Relaxed structures from a DFT study of an adlayer of HCOO on Ir(111)

They can include metastable forms and reference structures, such as a clean host or a free molecule. Learned potentials proposed many of the starting structures, and made any amorphous part.

A slab (C11H11Ir96O22), relaxed in rev-vdW-DF2 with the first 64 atoms held:
140
Lattice="10.9144 0 0 -5.4572 9.4522 0 0 0 27.5" pbc="T T F"
Ir 1.364 0.788 6
Ir 4.093 0.788 6
Ir 6.822 0.788 6
Ir 9.55 0.788 6
Ir 0 3.151 6
Ir 2.729 3.151 6
Ir 5.457 3.151 6
Ir 8.186 3.151 6
Ir -1.364 5.514 6
Ir 1.364 5.514 6
Ir 4.093 5.514 6
Ir 6.822 5.514 6
Ir -2.729 7.877 6
Ir 0 7.877 6
Ir 2.729 7.877 6
Ir 5.457 7.877 6
Ir 0 0 8.228
Ir 2.729 0 8.228
Ir 5.457 0 8.228
Ir 8.186 0 8.228
Ir -1.364 2.363 8.228
Ir 1.364 2.363 8.228
Ir 4.093 2.363 8.228
Ir 6.822 2.363 8.228
Ir -2.729 4.726 8.228
Ir 0 4.726 8.228
Ir 2.729 4.726 8.228
Ir 5.457 4.726 8.228
Ir -4.093 7.089 8.228
Ir -1.364 7.089 8.228
Ir 1.364 7.089 8.228
Ir 4.093 7.089 8.228
Ir 0 1.575 10.456
Ir 2.729 1.575 10.456
Ir 5.457 1.575 10.456
Ir 8.186 1.575 10.456
Ir -1.364 3.938 10.456
Ir 1.364 3.938 10.456
Ir 4.093 3.938 10.456
Ir 6.822 3.938 10.456
Ir -2.729 6.301 10.456
Ir 0 6.301 10.456
Ir 2.729 6.301 10.456
Ir 5.457 6.301 10.456
Ir -4.093 8.665 10.456
Ir -1.364 8.665 10.456
Ir 1.364 8.665 10.456
Ir 4.093 8.665 10.456
Ir 1.364 0.788 12.684
Ir 4.093 0.788 12.684
Ir 6.822 0.788 12.684
Ir 9.55 0.788 12.684
Ir 0 3.151 12.684
Ir 2.729 3.151 12.684
Ir 5.457 3.151 12.684
Ir 8.186 3.151 12.684
Ir -1.364 5.514 12.684
Ir 1.364 5.514 12.684
Ir 4.093 5.514 12.684
Ir 6.822 5.514 12.684
Ir -2.729 7.877 12.684
Ir 0 7.877 12.684
Ir 2.729 7.877 12.684
Ir 5.457 7.877 12.684
Ir 5.472 0.005 14.935
Ir 8.198 0.014 14.923
Ir 1.363 2.338 14.945
Ir 4.076 2.342 14.915
Ir 9.559 2.344 14.947
Ir 6.842 2.369 14.925
Ir -2.715 4.722 14.907
Ir 0.008 4.731 14.897
Ir 2.73 4.719 14.915
Ir 5.455 4.716 14.899
Ir -4.078 7.094 14.925
Ir -1.35 7.121 14.914
Ir 1.384 7.079 14.927
Ir 4.097 7.077 14.923
Ir -5.441 9.44 14.951
Ir -2.726 9.448 14.968
Ir 2.703 1.571 17.145
Ir 5.471 1.601 17.059
Ir 8.187 1.612 17.145
Ir -1.342 3.927 17.058
Ir 1.347 3.937 17.056
Ir 4.09 3.91 17.057
Ir 6.848 3.975 17.075
Ir 2.727 6.245 17.117
Ir -2.682 6.311 17.053
Ir 0 6.322 17.07
Ir 5.475 6.274 17.052
Ir -4.079 8.628 17.148
Ir 4.079 8.631 17.07
Ir 1.393 8.652 17.073
Ir -0.012 1.514 17.164
Ir -1.3 8.707 17.152
O 2.715 1.365 19.124
O 5.439 1.878 19.069
O 4.161 3.737 19.094
O -1.141 3.911 19.091
O 1.135 4.006 19.076
O 6.8 4.243 19.132
O 2.956 6.065 19.086
O 5.583 6.15 19.081
O -2.487 6.286 19.092
O -0.218 6.342 19.113
O -4.288 8.54 19.106
O 1.596 8.524 19.096
O 3.859 8.562 19.085
O 8.111 1.523 19.156
O 0.019 1.624 19.179
O -1.221 8.709 19.162
C 0.007 3.895 19.647
C 4.831 2.817 19.652
C 6.209 5.237 19.676
C -1.36 6.291 19.671
C 2.732 8.585 19.659
H 5.564 0.365 20.343
C 7.89 2.113 20.339
C 2.49 5.849 20.321
C -3.853 8.194 20.329
C -0.56 8.954 20.312
H 10.513 0.021 20.432
C -0.279 1.105 20.381
C 2.527 1.844 20.361
H 2.205 2.89 20.435
H 8.339 3.105 20.463
H 1.475 6.246 20.504
H -2.783 8.333 20.507
H 0.015 3.866 20.746
H 4.891 2.835 20.754
H 6.225 5.299 20.777
H -1.372 6.224 20.766
H 2.734 8.612 20.762
O 7.283 1.534 21.219
O 3.167 5.333 21.186
O 6.286 7.832 21.191
O 2.77 1.149 21.326
O -0.752 8.243 21.283
O -0.353 1.828 21.359

A slab (C11H11Ir96O22), relaxed in rev-vdW-DF2 with the first 64 atoms held:
140
Lattice="10.9144 0 0 -5.4572 9.4522 0 0 0 27.5" pbc="T T F"
Ir 1.364 0.788 6
Ir 4.093 0.788 6
Ir 6.822 0.788 6
Ir 9.55 0.788 6
Ir 0 3.151 6
Ir 2.729 3.151 6
Ir 5.457 3.151 6
Ir 8.186 3.151 6
Ir -1.364 5.514 6
Ir 1.364 5.514 6
Ir 4.093 5.514 6
Ir 6.822 5.514 6
Ir -2.729 7.877 6
Ir 0 7.877 6
Ir 2.729 7.877 6
Ir 5.457 7.877 6
Ir 0 0 8.228
Ir 2.729 0 8.228
Ir 5.457 0 8.228
Ir 8.186 0 8.228
Ir -1.364 2.363 8.228
Ir 1.364 2.363 8.228
Ir 4.093 2.363 8.228
Ir 6.822 2.363 8.228
Ir -2.729 4.726 8.228
Ir 0 4.726 8.228
Ir 2.729 4.726 8.228
Ir 5.457 4.726 8.228
Ir -4.093 7.089 8.228
Ir -1.364 7.089 8.228
Ir 1.364 7.089 8.228
Ir 4.093 7.089 8.228
Ir 0 1.575 10.456
Ir 2.729 1.575 10.456
Ir 5.457 1.575 10.456
Ir 8.186 1.575 10.456
Ir -1.364 3.938 10.456
Ir 1.364 3.938 10.456
Ir 4.093 3.938 10.456
Ir 6.822 3.938 10.456
Ir -2.729 6.301 10.456
Ir 0 6.301 10.456
Ir 2.729 6.301 10.456
Ir 5.457 6.301 10.456
Ir -4.093 8.665 10.456
Ir -1.364 8.665 10.456
Ir 1.364 8.665 10.456
Ir 4.093 8.665 10.456
Ir 1.364 0.788 12.684
Ir 4.093 0.788 12.684
Ir 6.822 0.788 12.684
Ir 9.55 0.788 12.684
Ir 0 3.151 12.684
Ir 2.729 3.151 12.684
Ir 5.457 3.151 12.684
Ir 8.186 3.151 12.684
Ir -1.364 5.514 12.684
Ir 1.364 5.514 12.684
Ir 4.093 5.514 12.684
Ir 6.822 5.514 12.684
Ir -2.729 7.877 12.684
Ir 0 7.877 12.684
Ir 2.729 7.877 12.684
Ir 5.457 7.877 12.684
Ir 5.467 0.004 14.95
Ir 1.361 2.342 14.928
Ir 4.068 2.349 14.917
Ir 9.544 2.343 14.919
Ir 6.831 2.359 14.918
Ir -2.713 4.717 14.901
Ir 0.016 4.737 14.901
Ir 2.727 4.728 14.927
Ir 5.453 4.717 14.9
Ir -4.071 7.084 14.926
Ir -1.342 7.118 14.915
Ir 1.385 7.099 14.946
Ir 4.097 7.073 14.941
Ir -5.434 9.422 14.924
Ir 2.723 9.447 14.949
Ir -2.722 9.449 14.958
Ir -0.024 1.516 17.064
Ir 2.683 1.568 17.148
Ir 5.448 1.614 17.065
Ir 8.153 1.618 17.119
Ir -1.325 3.914 17.054
Ir 1.351 3.919 17.067
Ir 4.083 3.935 17.056
Ir 6.849 3.966 17.059
Ir -2.669 6.286 17.051
Ir 0.014 6.31 17.07
Ir 2.761 6.283 17.141
Ir 5.49 6.279 17.082
Ir -4.061 8.612 17.14
Ir 4.103 8.641 17.071
Ir -1.337 8.707 17.145
Ir 1.378 8.661 17.151
O -0.234 1.313 19.073
O 8.158 1.721 19.114
O 5.391 1.914 19.073
O -1.099 3.828 19.085
O 1.165 3.816 19.106
O 4.154 3.821 19.088
O 6.859 4.166 19.119
O 2.581 6.143 19.105
O 5.713 6.12 19.128
O -2.417 6.168 19.081
O -0.156 6.295 19.113
O -1.427 8.603 19.136
O -4.119 8.686 19.132
O 4.119 8.782 19.09
O 1.409 8.882 19.115
O 2.787 1.582 19.161
C 10.034 0.374 19.649
C 4.752 2.849 19.646
C 0.032 3.765 19.663
C 6.336 5.172 19.686
C -1.294 6.211 19.667
C 3.136 6.03 20.325
C 1.579 8.348 20.333
H 4.945 0.495 20.417
H 1.158 1.574 20.445
C 2.239 1.69 20.379
C 7.873 2.083 20.378
C -4.066 8.146 20.35
C -1.075 9.015 20.353
H 4.061 6.612 20.464
H -3.37 7.317 20.48
H 1.104 7.371 20.486
H 9.875 0.464 20.728
H 6.841 1.863 20.677
H 4.755 2.855 20.746
H 0.016 3.684 20.762
H 6.409 5.208 20.788
H -1.304 6.146 20.765
O 8.696 2.526 21.15
O 2.579 5.417 21.207
O 2.149 8.958 21.214
O -1.373 8.347 21.329
O -4.709 8.609 21.275
O 2.942 1.863 21.357

A slab (C11H11Ir96O22), relaxed in rev-vdW-DF2 with the first 64 atoms held:
140
Lattice="10.9144 0 0 -5.4572 9.4522 0 0 0 27.5" pbc="T T F"
Ir 1.364 0.788 6
Ir 4.093 0.788 6
Ir 6.822 0.788 6
Ir 9.55 0.788 6
Ir 0 3.151 6
Ir 2.729 3.151 6
Ir 5.457 3.151 6
Ir 8.186 3.151 6
Ir -1.364 5.514 6
Ir 1.364 5.514 6
Ir 4.093 5.514 6
Ir 6.822 5.514 6
Ir -2.729 7.877 6
Ir 0 7.877 6
Ir 2.729 7.877 6
Ir 5.457 7.877 6
Ir 0 0 8.228
Ir 2.729 0 8.228
Ir 5.457 0 8.228
Ir 8.186 0 8.228
Ir -1.364 2.363 8.228
Ir 1.364 2.363 8.228
Ir 4.093 2.363 8.228
Ir 6.822 2.363 8.228
Ir -2.729 4.726 8.228
Ir 0 4.726 8.228
Ir 2.729 4.726 8.228
Ir 5.457 4.726 8.228
Ir -4.093 7.089 8.228
Ir -1.364 7.089 8.228
Ir 1.364 7.089 8.228
Ir 4.093 7.089 8.228
Ir 0 1.575 10.456
Ir 2.729 1.575 10.456
Ir 5.457 1.575 10.456
Ir 8.186 1.575 10.456
Ir -1.364 3.938 10.456
Ir 1.364 3.938 10.456
Ir 4.093 3.938 10.456
Ir 6.822 3.938 10.456
Ir -2.729 6.301 10.456
Ir 0 6.301 10.456
Ir 2.729 6.301 10.456
Ir 5.457 6.301 10.456
Ir -4.093 8.665 10.456
Ir -1.364 8.665 10.456
Ir 1.364 8.665 10.456
Ir 4.093 8.665 10.456
Ir 1.364 0.788 12.684
Ir 4.093 0.788 12.684
Ir 6.822 0.788 12.684
Ir 9.55 0.788 12.684
Ir 0 3.151 12.684
Ir 2.729 3.151 12.684
Ir 5.457 3.151 12.684
Ir 8.186 3.151 12.684
Ir -1.364 5.514 12.684
Ir 1.364 5.514 12.684
Ir 4.093 5.514 12.684
Ir 6.822 5.514 12.684
Ir -2.729 7.877 12.684
Ir 0 7.877 12.684
Ir 2.729 7.877 12.684
Ir 5.457 7.877 12.684
Ir 5.467 0.005 14.942
Ir 8.191 0.011 14.92
Ir 1.364 2.339 14.943
Ir 4.082 2.35 14.923
Ir 9.557 2.342 14.946
Ir 6.838 2.37 14.936
Ir -2.716 4.713 14.917
Ir 0.011 4.728 14.898
Ir 2.734 4.722 14.919
Ir 5.475 4.718 14.931
Ir -4.073 7.079 14.904
Ir -1.347 7.122 14.908
Ir 1.382 7.08 14.927
Ir 4.093 7.073 14.921
Ir -5.449 9.441 14.936
Ir 2.74 0.005 14.952
Ir -2.684 6.299 17.038
Ir 2.706 1.569 17.144
Ir 5.457 1.607 17.071
Ir 8.188 1.595 17.129
Ir -1.332 3.919 17.062
Ir 1.353 3.931 17.058
Ir 4.102 3.928 17.052
Ir 6.873 3.98 17.137
Ir 2.724 6.248 17.127
Ir 0 6.316 17.06
Ir 5.477 6.303 17.063
Ir -4.095 8.622 17.082
Ir 1.381 8.65 17.08
Ir 4.069 8.643 17.075
Ir -0.002 1.501 17.157
Ir -1.322 8.707 17.155
O 2.667 1.357 19.109
O 8.082 1.496 19.108
O 5.389 1.899 19.068
O 4.189 3.819 19.06
O -1.122 3.89 19.101
O 1.151 3.958 19.085
O 2.947 6.086 19.101
O -2.491 6.279 19.056
O -0.22 6.349 19.092
O 5.591 6.442 19.092
O -4.148 8.383 19.116
O 1.577 8.518 19.112
O 3.848 8.606 19.117
O -0.019 1.555 19.189
O 6.825 4.055 19.175
O -1.35 8.646 19.164
C 4.891 2.927 19.629
C -1.368 6.349 19.641
C 0.023 3.865 19.657
C 6.201 7.388 19.668
C 2.71 8.564 19.678
H 5.376 0.398 20.31
C 2.413 5.847 20.311
C -0.724 8.968 20.32
C -0.13 1.032 20.409
C 2.565 1.829 20.362
C 7.943 1.901 20.368
C 7.163 4.529 20.386
H 2.465 2.921 20.46
H 1.41 6.286 20.454
H -5.391 9.418 20.511
H 8.242 4.555 20.581
H 8.638 2.694 20.663
H 4.985 2.999 20.724
H -1.385 6.355 20.739
H 0.038 3.828 20.757
H 6.239 7.338 20.769
H 2.703 8.553 20.78
O 7.194 1.358 21.157
O 6.347 4.802 21.239
O 3.021 5.28 21.191
O 2.603 1.072 21.307
O -0.889 8.286 21.312
O -0.402 1.73 21.372

A slab (C11H11Ir96O22), relaxed in rev-vdW-DF2 with the first 64 atoms held:
140
Lattice="10.9144 0 0 -5.4572 9.4522 0 0 0 27.5" pbc="T T F"
Ir 1.364 0.788 6
Ir 4.093 0.788 6
Ir 6.822 0.788 6
Ir 9.55 0.788 6
Ir 0 3.151 6
Ir 2.729 3.151 6
Ir 5.457 3.151 6
Ir 8.186 3.151 6
Ir -1.364 5.514 6
Ir 1.364 5.514 6
Ir 4.093 5.514 6
Ir 6.822 5.514 6
Ir -2.729 7.877 6
Ir 0 7.877 6
Ir 2.729 7.877 6
Ir 5.457 7.877 6
Ir 0 0 8.228
Ir 2.729 0 8.228
Ir 5.457 0 8.228
Ir 8.186 0 8.228
Ir -1.364 2.363 8.228
Ir 1.364 2.363 8.228
Ir 4.093 2.363 8.228
Ir 6.822 2.363 8.228
Ir -2.729 4.726 8.228
Ir 0 4.726 8.228
Ir 2.729 4.726 8.228
Ir 5.457 4.726 8.228
Ir -4.093 7.089 8.228
Ir -1.364 7.089 8.228
Ir 1.364 7.089 8.228
Ir 4.093 7.089 8.228
Ir 0 1.575 10.456
Ir 2.729 1.575 10.456
Ir 5.457 1.575 10.456
Ir 8.186 1.575 10.456
Ir -1.364 3.938 10.456
Ir 1.364 3.938 10.456
Ir 4.093 3.938 10.456
Ir 6.822 3.938 10.456
Ir -2.729 6.301 10.456
Ir 0 6.301 10.456
Ir 2.729 6.301 10.456
Ir 5.457 6.301 10.456
Ir -4.093 8.665 10.456
Ir -1.364 8.665 10.456
Ir 1.364 8.665 10.456
Ir 4.093 8.665 10.456
Ir 1.364 0.788 12.684
Ir 4.093 0.788 12.684
Ir 6.822 0.788 12.684
Ir 9.55 0.788 12.684
Ir 0 3.151 12.684
Ir 2.729 3.151 12.684
Ir 5.457 3.151 12.684
Ir 8.186 3.151 12.684
Ir -1.364 5.514 12.684
Ir 1.364 5.514 12.684
Ir 4.093 5.514 12.684
Ir 6.822 5.514 12.684
Ir -2.729 7.877 12.684
Ir 0 7.877 12.684
Ir 2.729 7.877 12.684
Ir 5.457 7.877 12.684
Ir 1.365 2.35 14.925
Ir 4.073 2.344 14.913
Ir 9.549 2.341 14.922
Ir 6.836 2.36 14.925
Ir -2.714 4.716 14.903
Ir 0.009 4.738 14.898
Ir 2.725 4.728 14.922
Ir 5.453 4.719 14.894
Ir -4.072 7.086 14.92
Ir -1.343 7.119 14.917
Ir 4.092 7.081 14.931
Ir -5.43 9.425 14.927
Ir 2.728 9.45 14.946
Ir 5.478 0.002 14.957
Ir 1.387 7.091 14.95
Ir -2.722 9.449 14.966
Ir -1.338 3.913 17.05
Ir 4.087 3.917 17.043
Ir 5.484 6.274 17.048
Ir -0.01 1.523 17.068
Ir 2.696 1.579 17.141
Ir 5.462 1.602 17.078
Ir 8.159 1.614 17.145
Ir 1.345 3.934 17.063
Ir 6.846 3.967 17.066
Ir -2.673 6.289 17.055
Ir 0.006 6.308 17.076
Ir 2.744 6.27 17.134
Ir -4.063 8.608 17.146
Ir -1.336 8.706 17.15
Ir 1.383 8.673 17.148
Ir 4.107 8.656 17.071
O -0.099 1.307 19.088
O 5.387 1.883 19.108
O -1.145 3.808 19.085
O 4.126 3.764 19.071
O 1.114 3.878 19.101
O 6.811 4.215 19.119
O 5.612 6.13 19.069
O -2.461 6.221 19.096
O 3.027 6.183 19.073
O -0.191 6.275 19.118
O 1.502 8.39 19.103
O -4.103 8.524 19.124
O 4.174 8.816 19.075
O 2.619 1.446 19.151
O 8.198 1.661 19.186
O -1.327 8.618 19.163
C 4.751 2.833 19.649
C 10.189 0.347 19.653
C -0.017 3.757 19.66
C 6.231 5.212 19.663
C -1.332 6.226 19.674
C 2.563 5.909 20.305
C 1.604 8.989 20.293
H 6.477 0.46 20.384
C 2.269 1.866 20.372
C 8.04 2.217 20.391
C -4.045 8.072 20.4
C -1.135 9.05 20.392
H 4.433 0.672 20.531
H 1.534 6.25 20.484
H 7.006 2.494 20.639
H 2.391 2.945 20.56
H 10.15 0.363 20.749
H 4.75 2.874 20.755
H -0.034 3.626 20.754
H 6.244 5.272 20.765
H -1.34 6.141 20.768
H -3.022 7.914 20.76
O 3.251 5.356 21.136
O 5.909 7.882 21.107
O 1.932 1.095 21.25
O 8.928 2.321 21.214
O 2.231 8.505 21.209
O -1.11 8.286 21.348

A slab (C12H12Ir96O24), relaxed in rev-vdW-DF2 with the first 64 atoms held:
144
Lattice="10.9144 0 0 -5.4572 9.4522 0 0 0 27.5" pbc="T T F"
Ir 1.364 0.788 6
Ir 4.093 0.788 6
Ir 6.822 0.788 6
Ir 9.55 0.788 6
Ir 0 3.151 6
Ir 2.729 3.151 6
Ir 5.457 3.151 6
Ir 8.186 3.151 6
Ir -1.364 5.514 6
Ir 1.364 5.514 6
Ir 4.093 5.514 6
Ir 6.822 5.514 6
Ir -2.729 7.877 6
Ir 0 7.877 6
Ir 2.729 7.877 6
Ir 5.457 7.877 6
Ir 0 0 8.228
Ir 2.729 0 8.228
Ir 5.457 0 8.228
Ir 8.186 0 8.228
Ir -1.364 2.363 8.228
Ir 1.364 2.363 8.228
Ir 4.093 2.363 8.228
Ir 6.822 2.363 8.228
Ir -2.729 4.726 8.228
Ir 0 4.726 8.228
Ir 2.729 4.726 8.228
Ir 5.457 4.726 8.228
Ir -4.093 7.089 8.228
Ir -1.364 7.089 8.228
Ir 1.364 7.089 8.228
Ir 4.093 7.089 8.228
Ir 0 1.575 10.456
Ir 2.729 1.575 10.456
Ir 5.457 1.575 10.456
Ir 8.186 1.575 10.456
Ir -1.364 3.938 10.456
Ir 1.364 3.938 10.456
Ir 4.093 3.938 10.456
Ir 6.822 3.938 10.456
Ir -2.729 6.301 10.456
Ir 0 6.301 10.456
Ir 2.729 6.301 10.456
Ir 5.457 6.301 10.456
Ir -4.093 8.665 10.456
Ir -1.364 8.665 10.456
Ir 1.364 8.665 10.456
Ir 4.093 8.665 10.456
Ir 1.364 0.788 12.684
Ir 4.093 0.788 12.684
Ir 6.822 0.788 12.684
Ir 9.55 0.788 12.684
Ir 0 3.151 12.684
Ir 2.729 3.151 12.684
Ir 5.457 3.151 12.684
Ir 8.186 3.151 12.684
Ir -1.364 5.514 12.684
Ir 1.364 5.514 12.684
Ir 4.093 5.514 12.684
Ir 6.822 5.514 12.684
Ir -2.729 7.877 12.684
Ir 0 7.877 12.684
Ir 2.729 7.877 12.684
Ir 5.457 7.877 12.684
Ir 4.083 2.347 14.904
Ir 6.84 2.373 14.883
Ir -2.706 4.722 14.944
Ir 2.718 4.714 14.921
Ir 5.467 4.748 14.886
Ir -1.361 7.048 14.942
Ir -4.079 7.09 14.944
Ir 1.358 7.069 14.929
Ir 4.095 7.112 14.913
Ir -2.745 9.443 14.938
Ir -0.002 9.444 14.88
Ir 2.733 9.441 14.925
Ir -1.342 2.35 14.951
Ir 1.374 2.357 14.953
Ir 0.011 4.704 14.964
Ir -5.45 9.449 14.96
Ir 5.502 1.567 17.016
Ir 4.132 3.925 17.02
Ir 6.804 3.956 17.045
Ir -1.352 8.635 17.032
Ir 0.012 1.572 17.133
Ir 2.802 1.565 17.126
Ir 8.183 1.575 17.071
Ir 1.425 3.936 17.138
Ir 2.756 6.308 17.061
Ir 5.432 6.333 17.066
Ir 1.335 8.642 17.06
Ir -4.072 8.66 17.129
Ir 4.053 8.697 17.148
Ir -1.376 3.909 17.154
Ir -2.73 6.275 17.151
Ir 0.045 6.265 17.153
O 5.7 1.594 19.047
O 4.283 3.868 19.044
O 3.103 1.546 19.075
O 0.384 1.594 19.092
O 7.951 1.556 19.122
O 1.68 3.929 19.074
O 6.522 4.026 19.065
O -2.74 6.223 19.142
O 2.953 6.266 19.084
O 5.213 6.386 19.097
O -1.279 8.64 19.051
O -3.91 8.656 19.068
O 0.974 8.659 19.074
O -1.135 3.849 19.153
O 0.035 6.196 19.166
O 4.189 8.844 19.163
C 5.394 3.941 19.637
C -0.17 8.707 19.635
C 6.809 1.559 19.659
C 4.08 6.282 19.661
H 7.989 3.747 20.168
H 2.425 8.432 20.193
H 9.608 1.54 20.27
C -0.217 1.566 20.258
C -1.846 3.826 20.265
C 3.484 8.674 20.288
C 3.184 1.595 20.399
C 1.665 4.022 20.407
C -4.033 8.623 20.396
C -2.969 6.214 20.454
C 0.318 6.256 20.468
H 5.373 3.934 20.737
H -0.199 8.819 20.728
H 6.761 1.543 20.762
H 0.649 3.881 20.828
H 4.069 6.204 20.76
H 5.843 8.492 20.755
H 2.159 1.631 20.863
H -0.394 5.629 21.04
O 6.967 5.813 21.046
H -2.101 6.628 20.998
O 1.174 6.894 21.047
O 4.189 1.599 21.081
O 2.636 4.202 21.109
O -3.09 8.731 21.154
O 0.439 1.583 21.295
O -1.294 3.905 21.358
O 4.041 8.742 21.373

A slab (C12H12Ir96O24), relaxed in rev-vdW-DF2 with the first 64 atoms held:
144
Lattice="10.9144 0 0 -5.4572 9.4522 0 0 0 27.5" pbc="T T F"
Ir 1.364 0.788 6
Ir 4.093 0.788 6
Ir 6.822 0.788 6
Ir 9.55 0.788 6
Ir 0 3.151 6
Ir 2.729 3.151 6
Ir 5.457 3.151 6
Ir 8.186 3.151 6
Ir -1.364 5.514 6
Ir 1.364 5.514 6
Ir 4.093 5.514 6
Ir 6.822 5.514 6
Ir -2.729 7.877 6
Ir 0 7.877 6
Ir 2.729 7.877 6
Ir 5.457 7.877 6
Ir 0 0 8.228
Ir 2.729 0 8.228
Ir 5.457 0 8.228
Ir 8.186 0 8.228
Ir -1.364 2.363 8.228
Ir 1.364 2.363 8.228
Ir 4.093 2.363 8.228
Ir 6.822 2.363 8.228
Ir -2.729 4.726 8.228
Ir 0 4.726 8.228
Ir 2.729 4.726 8.228
Ir 5.457 4.726 8.228
Ir -4.093 7.089 8.228
Ir -1.364 7.089 8.228
Ir 1.364 7.089 8.228
Ir 4.093 7.089 8.228
Ir 0 1.575 10.456
Ir 2.729 1.575 10.456
Ir 5.457 1.575 10.456
Ir 8.186 1.575 10.456
Ir -1.364 3.938 10.456
Ir 1.364 3.938 10.456
Ir 4.093 3.938 10.456
Ir 6.822 3.938 10.456
Ir -2.729 6.301 10.456
Ir 0 6.301 10.456
Ir 2.729 6.301 10.456
Ir 5.457 6.301 10.456
Ir -4.093 8.665 10.456
Ir -1.364 8.665 10.456
Ir 1.364 8.665 10.456
Ir 4.093 8.665 10.456
Ir 1.364 0.788 12.684
Ir 4.093 0.788 12.684
Ir 6.822 0.788 12.684
Ir 9.55 0.788 12.684
Ir 0 3.151 12.684
Ir 2.729 3.151 12.684
Ir 5.457 3.151 12.684
Ir 8.186 3.151 12.684
Ir -1.364 5.514 12.684
Ir 1.364 5.514 12.684
Ir 4.093 5.514 12.684
Ir 6.822 5.514 12.684
Ir -2.729 7.877 12.684
Ir 0 7.877 12.684
Ir 2.729 7.877 12.684
Ir 5.457 7.877 12.684
Ir 4.087 2.346 14.905
Ir -1.343 2.35 14.949
Ir 6.842 2.377 14.887
Ir -2.709 4.722 14.947
Ir 2.72 4.71 14.918
Ir 5.467 4.747 14.888
Ir -1.359 7.053 14.935
Ir 1.351 7.071 14.921
Ir 4.095 7.114 14.911
Ir -2.743 9.438 14.941
Ir 0 9.449 14.882
Ir 2.734 9.443 14.927
Ir 1.376 2.353 14.95
Ir 0.009 4.702 14.955
Ir -4.085 7.088 14.95
Ir -5.449 9.447 14.962
Ir 5.51 1.572 17.019
Ir 4.135 3.925 17.023
Ir 2.742 6.306 17.04
Ir -1.342 8.638 17.036
Ir 0.015 1.569 17.129
Ir 2.808 1.563 17.129
Ir 8.188 1.578 17.072
Ir -1.375 3.909 17.149
Ir 1.427 3.925 17.131
Ir 6.81 3.968 17.066
Ir -2.735 6.279 17.148
Ir 0.033 6.262 17.131
Ir 5.418 6.334 17.078
Ir 1.34 8.644 17.061
Ir -4.061 8.657 17.138
Ir 4.053 8.697 17.152
O 3.119 1.542 19.079
O 0.392 1.601 19.086
O 5.724 1.604 19.05
O 7.974 1.573 19.125
O -1.128 3.856 19.142
O 1.694 3.909 19.065
O 4.285 3.857 19.054
O 6.526 4.069 19.119
O -2.515 6.227 19.141
O 0.185 6.18 19.094
O 2.828 6.281 19.067
O 5.076 6.359 19.117
O -1.243 8.646 19.053
O -3.936 8.651 19.084
O 1.01 8.654 19.089
O 4.184 8.825 19.181
C -0.137 8.723 19.643
C 6.833 1.576 19.662
C 5.382 3.951 19.663
C 3.934 6.26 19.668
H 6.595 6.372 20.123
C -3.25 6.2 20.247
C -0.185 1.526 20.26
H 9.641 1.484 20.29
H 8.05 3.746 20.251
C -1.776 3.783 20.294
H 2.442 8.523 20.277
C 3.525 8.658 20.328
C 3.212 1.637 20.399
C 1.641 4.053 20.392
C 0.097 6.322 20.425
C -3.939 8.665 20.428
H -0.177 8.848 20.736
H 6.784 1.564 20.765
H 5.334 3.935 20.765
H 0.608 3.962 20.798
H -0.908 6.076 20.831
H 3.894 6.162 20.763
H 5.953 8.53 20.845
H 2.187 1.67 20.867
O 4.218 1.672 21.079
O 2.605 4.206 21.112
O 1.005 6.705 21.136
O -2.956 8.786 21.121
O 0.489 1.519 21.286
O -2.743 5.999 21.338
O -1.163 3.753 21.351
O 4.132 8.622 21.39
